Relaxed surfaces of TiCu (P4/nmm)

Miller indices refer to the conventional cell with roughly a = 3.1 Å, c = 5.9 Å. A slab's termination, or an adsorbate's site, needn't be the most stable one. Unless it was free, the lattice is the bulk crystal's, which may come from another functional.

A (110) slab (8 Cu and 8 Ti atoms), relaxed in RPBE:
16
Lattice="4.4598 0 0 0 5.9844 0 0 0 21.3897" pbc="T T F"
Cu 2.23 2.295 7.374
Cu 0 3.69 7.374
Ti 0 0.928 7.461
Ti 2.23 5.056 7.461
Ti 2.23 0.844 9.552
Cu 0 2.324 9.605
Cu 2.23 3.661 9.605
Ti 0 5.14 9.552
Ti 0 0.844 11.838
Cu 2.23 2.324 11.784
Cu 0 3.661 11.784
Ti 2.23 5.14 11.838
Ti 2.23 0.928 13.929
Ti 0 5.056 13.929
Cu 0 2.295 14.015
Cu 2.23 3.69 14.015

A (110) slab with O added as an adsorbate (16 Cu, 1 O and 16 Ti atoms), relaxed in RPBE with the first 16 atoms held:
33
Lattice="4.4598 5.9844 0 -4.4598 5.9844 0 0 0 21.3897" pbc="T T F"
Cu 0 3.69 6.124
Cu -2.23 8.279 6.124
Cu 2.23 8.279 6.124
Cu 0 9.674 6.124
Ti 0 0.928 6.211
Ti -2.23 5.056 6.211
Ti 2.23 5.056 6.211
Ti 0 6.913 6.211
Ti 0 5.14 8.302
Ti -2.23 6.829 8.302
Ti 2.23 6.829 8.302
Ti 0 11.124 8.302
Cu 0 2.324 8.355
Cu -2.23 3.661 8.355
Cu 2.23 3.661 8.355
Cu 0 8.308 8.355
Cu 2.22 8.284 10.479
Cu 0.01 9.669 10.479
Ti 0.003 0.872 10.571
Cu -0.012 3.679 10.578
Ti 2.227 5.112 10.571
Ti -2.234 5.177 10.614
Ti 0.004 6.792 10.614
Cu -2.218 8.29 10.578
Ti 2.225 6.861 12.641
Ti 0.004 11.092 12.641
Cu -2.24 3.561 12.655
Cu 0.01 8.407 12.655
Cu 0.018 2.252 12.763
Cu 2.212 3.733 12.763
Ti -0.097 5.041 12.898
Ti -2.133 6.928 12.898
O -1.115 5.984 14.116

A (110) slab with O added as an adsorbate (16 Cu, 1 O and 16 Ti atoms), relaxed in RPBE with the first 16 atoms held:
33
Lattice="4.4598 5.9844 0 -4.4598 5.9844 0 0 0 21.3897" pbc="T T F"
Cu 0 3.69 6.124
Cu -2.23 8.279 6.124
Cu 2.23 8.279 6.124
Cu 0 9.674 6.124
Ti 0 0.928 6.211
Ti -2.23 5.056 6.211
Ti 2.23 5.056 6.211
Ti 0 6.913 6.211
Ti 0 5.14 8.302
Ti -2.23 6.829 8.302
Ti 2.23 6.829 8.302
Ti 0 11.124 8.302
Cu 0 2.324 8.355
Cu -2.23 3.661 8.355
Cu 2.23 3.661 8.355
Cu 0 8.308 8.355
Cu 0 3.702 10.525
Cu 0 9.602 10.47
Ti 0 0.845 10.599
Ti -2.231 5.143 10.588
Ti 2.231 5.143 10.588
Ti 0 6.845 10.577
Cu -2.239 8.304 10.561
Cu 2.239 8.304 10.561
Ti 0 10.841 12.648
Ti 0 5.204 12.714
Ti -2.382 6.919 12.733
Ti 2.382 6.919 12.733
Cu 0 2.668 12.795
Cu -2.224 3.698 12.767
Cu 2.224 3.698 12.767
Cu 0 8.146 12.795
O 0 0.675 13.223
